Relaxed structures from a DFT study of Sb on Ge's site at the 30° Shockley partial in Ge (Fd-3m)

They can include metastable forms and reference structures, such as a clean host or a free molecule. Learned potentials proposed many of the starting structures, and made any amorphous part.

The defect in the perfect supercell (Ge575Sb), relaxed in r2SCAN:
576
Lattice="20.8635 -19.6703 0 20.8635 19.6703 0 0 0 16.0607" pbc="T T T"
Ge 20.864 -17.21 0
Ge 23.182 -16.392 0.001
Ge 16.227 -13.929 0
Ge 23.179 -13.934 0
Ge 18.545 -13.112 0
Ge 25.497 -13.116 0.001
Ge 11.591 -10.652 -0.001
Ge 18.545 -10.654 -0.001
Ge 25.494 -10.658 0
Ge 13.909 -9.834 0
Ge 20.862 -9.835 0
Ge 27.812 -9.84 0.004
Ge 13.909 -7.376 -0.001
Ge 20.861 -7.378 -0.001
Ge 27.791 -7.382 0.007
Ge 9.273 -6.556 0
Ge 16.226 -6.557 0
Ge 23.177 -6.556 0
Ge 30.101 -6.546 0.036
Ge 9.273 -4.098 0
Ge 16.227 -4.1 -0.001
Ge 23.178 -4.099 -0.001
Ge 37.099 -4.088 0.012
Ge 4.638 -3.278 0.001
Ge 11.591 -3.28 0
Ge 18.544 -3.28 0
Ge 25.495 -3.276 0.001
Ge 32.433 -3.246 0.035
Ge 4.637 -0.82 0
Ge 11.591 -0.822 0
Ge 18.546 -0.823 0
Ge 25.497 -0.818 -0.001
Ge 32.449 -0.79 0.007
Ge 39.413 -0.814 0.002
Ge 0.004 0.003 0.001
Ge 6.955 -0.002 0.001
Ge 13.909 -0.004 0
Ge 20.863 -0.001 0
Ge 27.814 0.005 0.001
Ge 34.774 0.011 0.004
Ge 6.953 2.456 0
Ge 13.91 2.454 0
Ge 20.865 2.456 0
Ge 27.817 2.463 -0.001
Ge 34.773 2.468 0
Ge 9.272 3.273 0.001
Ge 16.228 3.271 0
Ge 23.181 3.279 0
Ge 30.133 3.285 0
Ge 37.092 3.284 0.001
Ge 9.269 5.731 0.002
Ge 16.232 5.728 0.002
Ge 23.184 5.736 0
Ge 30.136 5.742 -0.001
Ge 11.59 6.544 0.002
Ge 18.549 6.551 0.001
Ge 25.5 6.558 0
Ge 32.454 6.56 0
Ge 11.585 9.003 0.012
Ge 18.554 9.008 0.004
Ge 25.502 9.016 0
Ge 13.917 9.784 0.013
Ge 20.869 9.834 0.001
Ge 27.819 9.838 0
Ge 20.871 12.291 0.002
Ge 27.82 12.295 0
Ge 16.277 13.124 0.013
Ge 23.187 13.115 0.001
Ge 23.185 15.573 0.001
Ge 18.555 16.397 0.002
Ge 13.995 12.233 0.142
Ge 19.705 -16.39 2.009
Ge 19.704 -13.932 2.007
Ge 26.656 -13.936 2.008
Ge 15.068 -13.11 2.008
Ge 22.021 -13.113 2.008
Ge 15.068 -10.653 2.007
Ge 22.02 -10.656 2.007
Ge 28.971 -10.661 2.01
Ge 10.432 -9.833 2.008
Ge 17.385 -9.834 2.007
Ge 24.337 -9.836 2.009
Ge 10.432 -7.376 2.007
Ge 17.385 -7.377 2.007
Ge 24.33 -7.378 2.01
Ge 31.29 -7.388 2.017
Ge 12.75 -6.557 2.007
Ge 19.702 -6.558 2.007
Ge 26.644 -6.555 2.016
Ge 5.797 -4.098 2.008
Ge 12.75 -4.099 2.007
Ge 19.703 -4.1 2.007
Ge 26.654 -4.097 2.007
Ge 33.622 -4.088 2.017
Ge 8.114 -3.279 2.008
Ge 15.068 -3.28 2.008
Ge 22.02 -3.279 2.008
Ge 28.97 -3.273 2.013
Ge 35.938 -3.268 2.017
Ge 1.162 -0.818 2.008
Ge 8.114 -0.821 2.008
Ge 15.069 -0.823 2.007
Ge 22.022 -0.821 2.007
Ge 28.974 -0.814 2.007
Ge 35.934 -0.81 2.01
Ge 3.479 0.001 2.009
Ge 10.432 -0.003 2.008
Ge 17.386 -0.004 2.008
Ge 24.338 0.001 2.007
Ge 31.288 0.016 2.017
Ge 38.253 0.005 2.01
Ge 3.477 2.458 2.008
Ge 10.431 2.454 2.008
Ge 17.389 2.454 2.008
Ge 24.341 2.459 2.007
Ge 31.293 2.472 2.01
Ge 38.251 2.463 2.008
Ge 5.795 3.276 2.009
Ge 12.75 3.271 2.009
Ge 19.705 3.275 2.008
Ge 26.657 3.281 2.008
Ge 33.612 3.285 2.009
Ge 12.751 5.729 2.011
Ge 19.708 5.733 2.009
Ge 26.66 5.739 2.007
Ge 33.613 5.742 2.007
Ge 15.073 6.537 2.015
Ge 8.111 6.551 2.01
Ge 22.024 6.556 2.008
Ge 28.976 6.56 2.008
Ge 15.081 8.991 2.025
Ge 22.027 9.013 2.009
Ge 28.978 9.018 2.007
Ge 10.426 9.825 2.017
Ge 17.394 9.828 2.011
Ge 24.343 9.836 2.008
Ge 17.411 12.287 2.026
Ge 24.344 12.294 2.008
Ge 19.722 13.116 2.014
Ge 26.661 13.115 2.008
Ge 19.711 15.574 2.01
Ge 22.028 16.395 2.009
Ge 33.6 -6.546 2.051
Ge 20.864 -17.21 4.015
Ge 23.182 -16.392 4.016
Ge 16.227 -13.93 4.015
Ge 23.18 -13.934 4.015
Ge 18.544 -13.112 4.016
Ge 25.498 -13.115 4.016
Ge 11.591 -10.652 4.015
Ge 18.544 -10.655 4.015
Ge 25.496 -10.657 4.015
Ge 13.908 -9.834 4.015
Ge 20.861 -9.835 4.016
Ge 27.813 -9.837 4.017
Ge 13.908 -7.376 4.015
Ge 20.859 -7.378 4.016
Ge 27.812 -7.379 4.015
Ge 9.274 -6.556 4.015
Ge 16.226 -6.557 4.015
Ge 23.175 -6.557 4.017
Ge 30.129 -6.554 4.02
Ge 9.273 -4.098 4.015
Ge 16.227 -4.1 4.015
Ge 23.179 -4.099 4.014
Ge 30.135 -4.096 4.016
Ge 37.097 -4.096 4.02
Ge 4.639 -3.277 4.016
Ge 11.591 -3.28 4.016
Ge 18.544 -3.281 4.015
Ge 25.496 -3.276 4.016
Ge 32.45 -3.27 4.021
Ge 4.638 -0.82 4.016
Ge 11.591 -0.822 4.015
Ge 18.546 -0.823 4.014
Ge 25.497 -0.818 4.014
Ge 32.454 -0.812 4.016
Ge 39.412 -0.817 4.016
Ge 0.002 0.002 4.016
Ge 6.955 -0.001 4.016
Ge 13.909 -0.004 4.016
Ge 20.863 -0.001 4.015
Ge 27.814 0.004 4.016
Ge 34.772 0.007 4.018
Ge 6.954 2.457 4.015
Ge 13.91 2.453 4.016
Ge 20.865 2.456 4.015
Ge 27.817 2.462 4.015
Ge 34.773 2.465 4.015
Ge 9.272 3.275 4.016
Ge 16.229 3.269 4.018
Ge 23.181 3.278 4.015
Ge 30.133 3.287 4.017
Ge 37.091 3.282 4.016
Ge 9.272 5.732 4.016
Ge 16.234 5.725 4.021
Ge 23.184 5.736 4.015
Ge 30.135 5.743 4.015
Ge 11.59 6.549 4.017
Ge 18.549 6.551 4.017
Ge 25.5 6.558 4.015
Ge 32.453 6.561 4.015
Ge 11.592 9.007 4.02
Ge 18.552 9.01 4.019
Ge 25.502 9.016 4.015
Ge 13.909 9.828 4.02
Ge 20.868 9.834 4.017
Ge 27.819 9.838 4.015
Ge 13.918 12.287 4.033
Ge 20.875 12.291 4.02
Ge 27.82 12.295 4.015
Ge 16.233 13.116 4.02
Ge 23.189 13.115 4.018
Ge 23.185 15.573 4.016
Ge 18.551 16.395 4.017
Ge 19.705 -16.39 6.023
Ge 19.704 -13.932 6.022
Ge 26.657 -13.936 6.022
Ge 15.067 -13.111 6.023
Ge 22.021 -13.114 6.023
Ge 15.067 -10.653 6.022
Ge 22.02 -10.656 6.022
Ge 28.974 -10.659 6.022
Ge 10.432 -9.833 6.023
Ge 17.385 -9.835 6.023
Ge 24.337 -9.836 6.023
Ge 10.432 -7.375 6.022
Ge 17.383 -7.377 6.022
Ge 24.337 -7.378 6.021
Ge 31.293 -7.38 6.023
Ge 12.75 -6.557 6.023
Ge 19.699 -6.557 6.022
Ge 26.654 -6.556 6.022
Ge 33.609 -6.553 6.024
Ge 5.797 -4.098 6.023
Ge 12.75 -4.099 6.022
Ge 19.703 -4.1 6.022
Ge 26.656 -4.098 6.021
Ge 33.616 -4.095 6.023
Ge 8.115 -3.278 6.023
Ge 15.067 -3.28 6.023
Ge 22.02 -3.278 6.022
Ge 28.972 -3.274 6.022
Ge 35.933 -3.273 6.023
Ge 1.161 -0.819 6.023
Ge 8.114 -0.821 6.023
Ge 15.069 -0.823 6.023
Ge 22.021 -0.821 6.022
Ge 28.975 -0.816 6.021
Ge 35.934 -0.815 6.022
Ge 3.479 0.001 6.023
Ge 10.432 -0.002 6.023
Ge 17.387 -0.006 6.023
Ge 24.338 0.002 6.022
Ge 31.291 0.007 6.022
Ge 38.251 0.004 6.023
Ge 3.477 2.458 6.023
Ge 10.432 2.455 6.023
Ge 17.39 2.45 6.023
Ge 24.34 2.459 6.022
Ge 31.294 2.465 6.021
Ge 38.25 2.462 6.022
Ge 5.795 3.277 6.023
Ge 12.75 3.273 6.024
Ge 19.706 3.275 6.023
Ge 26.657 3.281 6.022
Ge 33.612 3.284 6.023
Ge 12.752 5.73 6.023
Ge 19.709 5.732 6.023
Ge 26.659 5.739 6.022
Ge 33.613 5.741 6.022
Ge 15.07 6.549 6.024
Ge 8.112 6.553 6.023
Ge 22.025 6.555 6.023
Ge 28.975 6.562 6.023
Ge 15.074 9.007 6.024
Ge 22.027 9.013 6.023
Ge 28.977 9.019 6.022
Ge 10.428 9.832 6.024
Ge 17.39 9.832 6.024
Ge 24.344 9.836 6.023
Ge 17.394 12.29 6.024
Ge 24.348 12.294 6.023
Ge 19.71 13.115 6.024
Ge 26.663 13.115 6.023
Ge 19.709 15.573 6.023
Ge 22.026 16.394 6.024
Ge 20.864 -17.21 8.03
Ge 23.182 -16.392 8.03
Ge 16.227 -13.93 8.03
Ge 23.18 -13.934 8.03
Ge 18.544 -13.112 8.03
Ge 25.498 -13.115 8.03
Ge 11.591 -10.652 8.03
Ge 18.544 -10.655 8.03
Ge 25.496 -10.657 8.029
Ge 13.908 -9.833 8.03
Ge 20.861 -9.835 8.03
Ge 27.813 -9.837 8.028
Ge 13.908 -7.376 8.03
Ge 20.859 -7.378 8.028
Ge 27.812 -7.379 8.028
Ge 9.274 -6.556 8.031
Ge 16.225 -6.557 8.03
Ge 23.174 -6.557 8.027
Ge 30.128 -6.553 8.025
Ge 9.273 -4.098 8.03
Ge 16.227 -4.1 8.03
Ge 23.179 -4.099 8.029
Ge 30.133 -4.095 8.028
Ge 37.097 -4.096 8.026
Ge 4.639 -3.277 8.031
Ge 11.591 -3.28 8.031
Ge 18.544 -3.281 8.03
Ge 25.495 -3.276 8.028
Ge 32.449 -3.27 8.025
Ge 4.638 -0.82 8.03
Ge 11.591 -0.822 8.03
Ge 18.546 -0.823 8.03
Ge 25.497 -0.818 8.028
Ge 32.453 -0.811 8.027
Ge 39.411 -0.817 8.029
Ge 0.002 0.002 8.031
Ge 6.955 -0.001 8.031
Ge 13.909 -0.004 8.031
Ge 20.863 -0.002 8.03
Ge 27.813 0.005 8.028
Ge 34.771 0.007 8.028
Ge 6.954 2.457 8.03
Ge 13.91 2.454 8.03
Ge 20.865 2.456 8.03
Ge 27.817 2.463 8.029
Ge 34.772 2.465 8.029
Ge 9.272 3.275 8.031
Ge 16.229 3.269 8.029
Ge 23.181 3.278 8.03
Ge 30.132 3.287 8.027
Ge 37.09 3.282 8.03
Ge 9.272 5.732 8.03
Ge 16.234 5.725 8.026
Ge 23.184 5.736 8.03
Ge 30.135 5.744 8.029
Ge 11.59 6.55 8.03
Ge 18.549 6.552 8.03
Ge 25.5 6.558 8.03
Ge 32.453 6.561 8.03
Ge 11.592 9.008 8.026
Ge 18.552 9.01 8.028
Ge 25.502 9.016 8.03
Ge 13.909 9.828 8.028
Ge 20.868 9.834 8.03
Ge 27.819 9.838 8.031
Ge 13.917 12.287 8.013
Ge 20.874 12.292 8.026
Ge 27.82 12.295 8.031
Ge 16.232 13.117 8.028
Ge 23.189 13.115 8.03
Ge 23.185 15.573 8.03
Ge 18.55 16.396 8.03
Ge 19.705 -16.39 10.038
Ge 19.703 -13.932 10.037
Ge 26.656 -13.936 10.037
Ge 15.068 -13.11 10.037
Ge 22.021 -13.114 10.037
Ge 15.068 -10.653 10.037
Ge 22.019 -10.656 10.037
Ge 28.97 -10.661 10.035
Ge 10.432 -9.833 10.038
Ge 17.385 -9.834 10.038
Ge 24.336 -9.837 10.037
Ge 10.433 -7.375 10.038
Ge 17.385 -7.377 10.037
Ge 24.329 -7.379 10.034
Ge 31.288 -7.387 10.028
Ge 12.75 -6.556 10.038
Ge 19.702 -6.558 10.037
Ge 26.642 -6.555 10.029
Ge 33.598 -6.545 9.996
Ge 5.797 -4.098 10.038
Ge 12.75 -4.099 10.038
Ge 19.703 -4.1 10.037
Ge 26.652 -4.097 10.036
Ge 33.62 -4.086 10.028
Ge 8.114 -3.279 10.038
Ge 15.068 -3.28 10.038
Ge 22.02 -3.279 10.037
Ge 28.968 -3.272 10.032
Ge 35.937 -3.268 10.031
Ge 1.162 -0.818 10.037
Ge 8.114 -0.821 10.038
Ge 15.069 -0.823 10.038
Ge 22.022 -0.821 10.037
Ge 28.973 -0.813 10.035
Ge 35.934 -0.81 10.035
Ge 3.479 0.001 10.038
Ge 10.432 -0.003 10.038
Ge 17.386 -0.004 10.038
Ge 24.338 0.001 10.037
Ge 31.287 0.017 10.028
Ge 38.253 0.005 10.037
Ge 3.477 2.458 10.037
Ge 10.431 2.454 10.037
Ge 17.389 2.453 10.038
Ge 24.341 2.459 10.037
Ge 31.293 2.473 10.034
Ge 38.251 2.463 10.037
Ge 5.795 3.276 10.038
Ge 12.749 3.272 10.038
Ge 19.705 3.275 10.038
Ge 26.657 3.282 10.037
Ge 33.613 3.286 10.036
Ge 12.751 5.729 10.035
Ge 19.708 5.733 10.037
Ge 26.66 5.739 10.037
Ge 33.614 5.743 10.037
Ge 15.073 6.537 10.033
Ge 8.111 6.551 10.037
Ge 22.024 6.556 10.038
Ge 28.976 6.561 10.038
Ge 15.081 8.992 10.022
Ge 22.027 9.013 10.037
Ge 28.978 9.018 10.037
Ge 10.425 9.826 10.031
Ge 17.393 9.829 10.037
Ge 24.343 9.836 10.038
Ge 17.41 12.288 10.021
Ge 24.345 12.294 10.038
Ge 19.722 13.116 10.034
Ge 26.661 13.115 10.039
Ge 19.71 15.574 10.035
Ge 22.027 16.395 10.038
Ge 13.994 12.233 11.903
Ge 20.864 -17.21 12.045
Ge 23.182 -16.392 12.046
Ge 16.227 -13.929 12.045
Ge 23.179 -13.934 12.045
Ge 18.545 -13.112 12.045
Ge 25.497 -13.116 12.045
Ge 11.591 -10.652 12.045
Ge 18.544 -10.654 12.045
Ge 25.494 -10.658 12.044
Ge 13.909 -9.833 12.046
Ge 20.862 -9.835 12.045
Ge 27.812 -9.84 12.042
Ge 13.909 -7.376 12.045
Ge 20.86 -7.378 12.045
Ge 27.791 -7.381 12.036
Ge 9.273 -6.556 12.046
Ge 16.226 -6.557 12.046
Ge 23.177 -6.556 12.044
Ge 30.101 -6.545 12.01
Ge 9.273 -4.098 12.045
Ge 16.227 -4.1 12.045
Ge 23.178 -4.099 12.044
Ge 30.123 -4.087 12.045
Ge 37.099 -4.088 12.034
Ge 4.638 -3.277 12.046
Ge 11.591 -3.279 12.046
Ge 18.544 -3.281 12.045
Ge 25.494 -3.275 12.044
Ge 32.432 -3.246 12.011
Ge 4.637 -0.82 12.045
Ge 11.591 -0.822 12.045
Ge 18.546 -0.823 12.045
Ge 25.497 -0.818 12.044
Ge 32.448 -0.79 12.035
Ge 39.412 -0.814 12.044
Ge 0.004 0.003 12.046
Ge 6.955 -0.002 12.046
Ge 13.909 -0.004 12.046
Ge 20.863 -0.001 12.045
Ge 27.813 0.006 12.043
Ge 34.773 0.01 12.042
Ge 6.953 2.456 12.045
Ge 13.91 2.454 12.045
Ge 20.865 2.456 12.045
Ge 27.817 2.464 12.044
Ge 34.773 2.468 12.044
Ge 9.272 3.273 12.046
Ge 16.228 3.271 12.046
Ge 23.181 3.278 12.045
Ge 30.133 3.286 12.044
Ge 37.092 3.284 12.045
Ge 9.269 5.731 12.044
Ge 16.232 5.729 12.044
Ge 23.184 5.736 12.045
Ge 30.136 5.743 12.045
Ge 11.59 6.544 12.046
Ge 18.549 6.551 12.046
Ge 25.5 6.558 12.046
Ge 32.454 6.561 12.045
Ge 11.585 9.004 12.034
Ge 18.554 9.009 12.043
Ge 25.502 9.016 12.045
Ge 13.917 9.784 12.036
Ge 20.869 9.834 12.046
Ge 27.819 9.838 12.046
Ge 20.871 12.291 12.045
Ge 27.82 12.295 12.045
Ge 16.277 13.124 12.036
Ge 23.187 13.115 12.046
Ge 23.184 15.572 12.045
Ge 18.555 16.398 12.045
Ge 19.708 -16.387 14.054
Ge 19.705 -13.93 14.053
Ge 26.65 -13.942 14.053
Ge 15.068 -13.111 14.053
Ge 22.023 -13.112 14.053
Ge 15.068 -10.653 14.053
Ge 22.021 -10.655 14.052
Ge 28.955 -10.676 14.053
Ge 10.432 -9.833 14.053
Ge 17.386 -9.835 14.053
Ge 24.338 -9.835 14.053
Ge 10.432 -7.375 14.053
Ge 17.385 -7.377 14.053
Ge 24.334 -7.378 14.052
Ge 31.129 -7.437 14.052
Ge 12.75 -6.557 14.053
Ge 19.702 -6.558 14.053
Ge 26.65 -6.554 14.052
Sb 33.614 -6.557 14.055
Ge 5.797 -4.098 14.053
Ge 12.75 -4.099 14.053
Ge 19.703 -4.1 14.052
Ge 26.651 -4.096 14.052
Ge 33.615 -3.922 14.053
Ge 8.114 -3.278 14.054
Ge 15.068 -3.28 14.053
Ge 22.02 -3.279 14.053
Ge 28.965 -3.268 14.053
Ge 35.974 -3.246 14.054
Ge 1.16 -0.819 14.053
Ge 8.114 -0.821 14.053
Ge 15.069 -0.823 14.053
Ge 22.022 -0.821 14.052
Ge 28.973 -0.81 14.052
Ge 35.942 -0.79 14.053
Ge 3.478 -0.001 14.054
Ge 10.432 -0.003 14.054
Ge 17.386 -0.004 14.053
Ge 24.338 0.002 14.053
Ge 31.289 0.011 14.052
Ge 38.262 0.014 14.054
Ge 3.475 2.456 14.053
Ge 10.431 2.455 14.053
Ge 17.389 2.453 14.053
Ge 24.341 2.459 14.052
Ge 31.294 2.469 14.052
Ge 38.254 2.47 14.053
Ge 5.792 3.272 14.054
Ge 12.75 3.271 14.054
Ge 19.705 3.275 14.053
Ge 26.657 3.282 14.053
Ge 33.612 3.284 14.053
Ge 12.751 5.73 14.053
Ge 19.708 5.733 14.053
Ge 26.659 5.739 14.053
Ge 33.613 5.742 14.052
Ge 8.104 6.54 14.054
Ge 15.07 6.543 14.054
Ge 22.025 6.556 14.053
Ge 28.976 6.561 14.053
Ge 15.084 9.002 14.054
Ge 22.027 9.013 14.053
Ge 28.978 9.018 14.053
Ge 10.418 9.784 14.054
Ge 17.398 9.826 14.054
Ge 24.343 9.836 14.053
Ge 17.402 12.282 14.054
Ge 24.345 12.294 14.053
Ge 19.716 13.116 14.054
Ge 26.661 13.115 14.054
Ge 19.709 15.573 14.053
Ge 22.027 16.393 14.054
Ge 30.123 -4.087 16.059
